Relaxed surfaces of Nb4CoSi (P4/mcc)

Miller indices refer to the conventional cell with roughly a = 6.2 Å, c = 5.0 Å. A slab's termination, or an adsorbate's site, needn't be the most stable one. Unless it was free, the lattice is the bulk crystal's, which may come from another functional.

A (001) slab (8 Co, 32 Nb and 8 Si atoms), relaxed in RPBE:
48
Lattice="6.2379 0 0 0 12.4757 0 0 0 24.8646" pbc="T T F"
Co 6.191 0.09 7.485
Si 3.11 9.318 7.499
Nb 1.974 11.487 8.641
Nb 5.243 10.474 8.664
Nb 4.184 0.887 8.819
Nb 0.968 1.994 8.759
Nb 2.116 5.27 8.791
Nb 4.084 7.179 8.791
Nb 0.926 8.385 8.779
Nb 5.319 4.14 8.869
Co 0.037 6.213 9.772
Si 3.12 3.078 9.852
Si 3.107 9.407 9.903
Co 0.005 0.031 9.963
Nb 4.179 5.222 11.143
Nb 2.079 7.241 11.132
Nb 5.239 8.315 11.128
Nb 2.096 0.976 11.229
Nb 5.264 2.096 11.213
Nb 1.015 4.148 11.181
Nb 0.958 10.406 11.177
Nb 4.14 11.515 11.211
Si 3.133 3.12 12.433
Co 0 6.242 12.374
Si 3.105 9.358 12.432
Co 0 0.004 12.491
Nb 4.142 7.214 13.635
Nb 4.159 1.003 13.732
Nb 0.999 2.078 13.737
Nb 5.279 4.168 13.687
Nb 2.098 5.277 13.653
Nb 0.974 8.334 13.652
Nb 5.223 10.386 13.684
Nb 2.059 11.459 13.721
Co 6.233 6.269 14.902
Si 3.131 3.169 14.962
Si 3.118 9.316 15.013
Co 6.201 12.451 15.093
Nb 2.054 7.125 16.045
Nb 0.919 10.378 15.995
Nb 2.154 0.941 16.074
Nb 5.312 2.147 16.085
Nb 5.27 8.232 16.105
Nb 4.122 11.508 16.073
Nb 0.995 4.236 16.201
Nb 4.264 5.249 16.224
Si 3.128 3.08 17.365
Co 0.047 6.328 17.379

A (001) slab with N added as an adsorbate (8 Co, 1 N, 32 Nb and 8 Si atoms), relaxed in RPBE with the first 26 atoms held:
49
Lattice="6.2379 0 0 0 12.4757 0 0 0 24.8646" pbc="T T F"
Co 6.191 0.09 6.235
Si 3.11 9.318 6.249
Nb 5.243 10.474 7.414
Nb 1.974 11.487 7.391
Nb 0.968 1.994 7.509
Nb 2.116 5.27 7.541
Nb 4.084 7.179 7.541
Nb 0.926 8.385 7.529
Nb 4.184 0.887 7.569
Nb 5.319 4.14 7.619
Co 0.037 6.213 8.522
Si 3.12 3.078 8.602
Co 0.005 0.031 8.713
Si 3.107 9.407 8.653
Nb 1.015 4.148 9.931
Nb 4.179 5.222 9.893
Nb 2.079 7.241 9.882
Nb 5.239 8.315 9.878
Nb 0.958 10.406 9.927
Nb 2.096 0.976 9.979
Nb 5.264 2.096 9.963
Nb 4.14 11.515 9.961
Co 0 6.242 11.124
Co 0 0.004 11.241
Si 3.133 3.12 11.183
Si 3.105 9.358 11.182
Nb 5.276 4.161 12.444
Nb 2.089 5.256 12.436
Nb 4.141 7.232 12.432
Nb 0.989 8.345 12.429
Nb 5.236 10.366 12.448
Nb 4.135 0.968 12.455
Nb 0.987 2.091 12.49
Nb 2.084 11.478 12.478
Co 6.217 0.001 13.585
Co 0.006 6.25 13.65
Si 3.15 3.088 13.761
Si 3.089 9.392 13.904
Nb 2.064 7.084 14.781
Nb 5.322 8.26 14.809
Nb 0.923 4.114 14.922
Nb 0.877 10.54 14.927
Nb 4.232 11.626 14.906
Nb 1.973 0.938 15.02
Nb 4.267 5.22 14.973
Nb 5.281 1.913 15.059
N 0.015 12.468 15.518
Co 0.047 6.308 16.113
Si 3.112 3.087 16.159

A (001) slab with N added as an adsorbate (8 Co, 1 N, 32 Nb and 8 Si atoms), relaxed in RPBE with the first 26 atoms held:
49
Lattice="6.2379 0 0 0 12.4757 0 0 0 24.8646" pbc="T T F"
Co 6.191 0.09 6.235
Si 3.11 9.318 6.249
Nb 5.243 10.474 7.414
Nb 1.974 11.487 7.391
Nb 0.968 1.994 7.509
Nb 2.116 5.27 7.541
Nb 4.084 7.179 7.541
Nb 0.926 8.385 7.529
Nb 4.184 0.887 7.569
Nb 5.319 4.14 7.619
Co 0.037 6.213 8.522
Si 3.12 3.078 8.602
Co 0.005 0.031 8.713
Si 3.107 9.407 8.653
Nb 1.015 4.148 9.931
Nb 4.179 5.222 9.893
Nb 2.079 7.241 9.882
Nb 5.239 8.315 9.878
Nb 0.958 10.406 9.927
Nb 2.096 0.976 9.979
Nb 5.264 2.096 9.963
Nb 4.14 11.515 9.961
Co 0 6.242 11.124
Co 0 0.004 11.241
Si 3.133 3.12 11.183
Si 3.105 9.358 11.182
Nb 5.279 4.17 12.437
Nb 2.103 5.28 12.403
Nb 4.155 7.21 12.382
Nb 0.967 8.34 12.392
Nb 5.263 10.378 12.418
Nb 2.066 11.485 12.441
Nb 4.137 0.971 12.543
Nb 0.968 2.082 12.477
Co 0.014 6.27 13.643
Si 3.118 3.167 13.722
Si 3.125 9.312 13.722
Co 6.206 12.472 13.829
Nb 5.33 2.146 14.821
Nb 2.056 7.144 14.8
Nb 5.289 8.249 14.811
Nb 0.991 4.248 14.947
Nb 1.118 10.541 14.942
Nb 4.156 11.369 14.895
Nb 2.094 0.991 15.027
Nb 4.257 5.276 14.952
N 2.418 11.723 15.928
Si 3.157 3.162 16.139
Co 0.035 6.367 16.121
